Relaxed crystal structures

Ti2RuO5 (Pmmm), relaxed in r2SCAN+U:
{"group": "Pmmm", "cell": {"a": 5.28, "b": 5.674, "c": 7.406}, "sites": [["Ti", "2q", 0, 0, 0.2569], ["Ti", "2r", 0, 0.5, 0.2582], ["Ru", "2o", 0.5, 0.284, 0], ["O", "1c", 0, 0, 0.5], ["O", "1g", 0, 0.5, 0.5], ["O", "8A", 0.2332, 0.2507, 0.1933]]}

Ti2RuO5 (C2/c), relaxed in r2SCAN+U:
{"group": "C2/c", "cell": {"a": 10.219, "b": 4.92, "c": 7.302, "beta": 112.16}, "sites": [["Ru", "4a", 0, 0, 0], ["Ti", "8f", 0.1272, 0.4795, 0.2054], ["O", "4e", 0, 0.195, 0.25], ["O", "8f", 0.085, 0.6415, 0.4373], ["O", "8f", 0.1963, 0.8343, 0.1635]]}

Ti2RuO5 (Pmn21), relaxed in r2SCAN+U:
{"group": "Pmn2_1", "cell": {"a": 2.957, "b": 62.719, "c": 4.598}, "sites": [["Ru", "2a", 0, 0.0001, 0.7], ["Ru", "2a", 0.5, 0.0359, 0.4977], ["Ru", "2a", 0, 0.0311, 0.0516], ["O", "2a", 0, 0.0523, 0.7485], ["Ru", "2a", 0, 0.0772, 0.0475], ["O", "2a", 0.5, 0.0646, 0.2809], ["O", "2a", 0.5, 0.0909, 0.8282], ["Ru", "2a", 0.5, 0.1138, 0.5465], ["O", "2a", 0, 0.1001, 0.3313], ["O", "2a", 0, 0.1284, 0.7545], ["Ti", "2a", 0, 0.1513, 0.0532], ["O", "2a", 0.5, 0.1371, 0.2495], ["O", "2a", 0.5, 0.1653, 0.8557], ["Ti", "2a", 0.5, 0.188, 0.5532], ["O", "2a", 0, 0.1738, 0.3574], ["O", "2a", 0, 0.2022, 0.7514], ["Ti", "2a", 0, 0.2247, 0.0538], ["O", "2a", 0.5, 0.2104, 0.2509], ["O", "2a", 0.5, 0.239, 0.8586], ["Ti", "2a", 0.5, 0.2614, 0.5539], ["O", "2a", 0, 0.2471, 0.3587], ["O", "2a", 0, 0.2757, 0.75], ["Ti", "2a", 0, 0.2981, 0.054], ["O", "2a", 0.5, 0.2838, 0.2499], ["O", "2a", 0.5, 0.3124, 0.8587], ["Ti", "2a", 0.5, 0.3348, 0.5541], ["O", "2a", 0, 0.3205, 0.3586], ["O", "2a", 0, 0.3491, 0.7497], ["Ti", "2a", 0, 0.3715, 0.0541], ["O", "2a", 0.5, 0.3572, 0.2497], ["O", "2a", 0.5, 0.3858, 0.8586], ["Ti", "2a", 0.5, 0.4082, 0.5541], ["O", "2a", 0, 0.3939, 0.3585], ["O", "2a", 0, 0.4225, 0.7496], ["Ti", "2a", 0, 0.4449, 0.0541], ["O", "2a", 0.5, 0.4306, 0.2496], ["O", "2a", 0.5, 0.4593, 0.8585], ["Ti", "2a", 0.5, 0.4816, 0.5541], ["O", "2a", 0, 0.4673, 0.3585], ["O", "2a", 0, 0.496, 0.7497]]}

Ti2RuO5 (Cc), relaxed in r2SCAN+U:
{"group": "Cc", "cell": {"a": 9.852, "b": 4.969, "c": 7.414, "beta": 112.01}, "sites": [["Ti", "4a", 0, 0.0295, 0], ["Ru", "4a", 0.1041, 0.4851, 0.1851], ["Ti", "4a", 0.8654, 0.5042, 0.2447], ["O", "4a", 0.99, 0.1657, 0.2435], ["O", "4a", 0.0841, 0.6684, 0.4206], ["O", "4a", 0.9044, 0.663, 0.0221], ["O", "4a", 0.1881, 0.8376, 0.1289], ["O", "4a", 0.8108, 0.8256, 0.3348]]}

TiRuO3 (R3c), relaxed in r2SCAN+U:
{"group": "R3c", "cell": {"a": 4.897, "c": 14.835}, "sites": [["Ru", "6a", 0, 0, 0.342], ["Ti", "6a", 0, 0, 0.1604], ["O", "18b", 0.3189, -0.0163, 0.2525]]}

Ti2RuO5 (Pmn21), relaxed in r2SCAN+U:
{"group": "Pmn2_1", "cell": {"a": 2.949, "b": 64.168, "c": 4.502}, "sites": [["Ru", "2a", 0, 0.0056, 0.5857], ["Ru", "2a", 0.5, 0.0414, 0.6001], ["Ru", "2a", 0, 0.0276, 0.1025], ["O", "2a", 0, 0.0549, 0.8713], ["Ru", "2a", 0, 0.0806, 0.133], ["O", "2a", 0.5, 0.0673, 0.3597], ["O", "2a", 0.5, 0.0939, 0.9103], ["Ru", "2a", 0.5, 0.1168, 0.6321], ["O", "2a", 0, 0.1034, 0.4128], ["O", "2a", 0, 0.1308, 0.8488], ["Ti", "2a", 0, 0.154, 0.1387], ["O", "2a", 0.5, 0.1403, 0.3435], ["O", "2a", 0.5, 0.1674, 0.9333], ["Ti", "2a", 0.5, 0.1904, 0.639], ["O", "2a", 0, 0.1768, 0.4347], ["O", "2a", 0, 0.204, 0.8455], ["Ti", "2a", 0, 0.2268, 0.1396], ["O", "2a", 0.5, 0.2132, 0.3451], ["O", "2a", 0.5, 0.2404, 0.9357], ["Ti", "2a", 0.5, 0.2632, 0.6396], ["O", "2a", 0, 0.2496, 0.4357], ["O", "2a", 0, 0.2769, 0.8442], ["Ti", "2a", 0, 0.2997, 0.1397], ["O", "2a", 0.5, 0.286, 0.3441], ["O", "2a", 0.5, 0.3133, 0.9358], ["Ti", "2a", 0.5, 0.3361, 0.6398], ["O", "2a", 0, 0.3224, 0.4358], ["O", "2a", 0, 0.3497, 0.844], ["Ti", "2a", 0, 0.3725, 0.1398], ["O", "2a", 0.5, 0.3589, 0.344], ["O", "2a", 0.5, 0.3862, 0.9357], ["Ti", "2a", 0.5, 0.4089, 0.6398], ["O", "2a", 0, 0.3953, 0.4357], ["O", "2a", 0, 0.4226, 0.8439], ["Ti", "2a", 0, 0.4454, 0.1398], ["O", "2a", 0.5, 0.4317, 0.3439], ["O", "2a", 0.5, 0.459, 0.9357], ["Ti", "2a", 0.5, 0.4818, 0.6398], ["O", "2a", 0, 0.4681, 0.4357], ["O", "2a", 0, 0.4954, 0.8439]]}

Ti2RuO5 (P21/c), relaxed in r2SCAN+U:
{"group": "P2_1/c", "cell": {"a": 27.06, "b": 4.589, "c": 5.45, "beta": 93.58}, "sites": [["Ti", "4e", 0.0456, 0.002, 0.3401], ["Ti", "4e", 0.1362, 0.5031, 0.2181], ["Ti", "4e", 0.2276, 0.0059, 0.4001], ["Ti", "4e", 0.3176, 0.5124, 0.2798], ["Ru", "4e", 0.4126, 0.0219, 0.4757], ["Ru", "4e", 0.4852, 0.1672, 0.2036], ["O", "4e", 0.0146, 0.2269, 0.6219], ["O", "4e", 0.0763, 0.7278, 0.1414], ["O", "4e", 0.1056, 0.2278, 0.4161], ["O", "4e", 0.1672, 0.7262, 0.9355], ["O", "4e", 0.1966, 0.2263, 0.6802], ["O", "4e", 0.2579, 0.7299, 0.1994], ["O", "4e", 0.2878, 0.2272, 0.4749], ["O", "4e", 0.349, 0.7294, -0.0004], ["O", "4e", 0.38, 0.215, 0.7436], ["O", "4e", 0.4437, 0.7098, 0.7081]]}
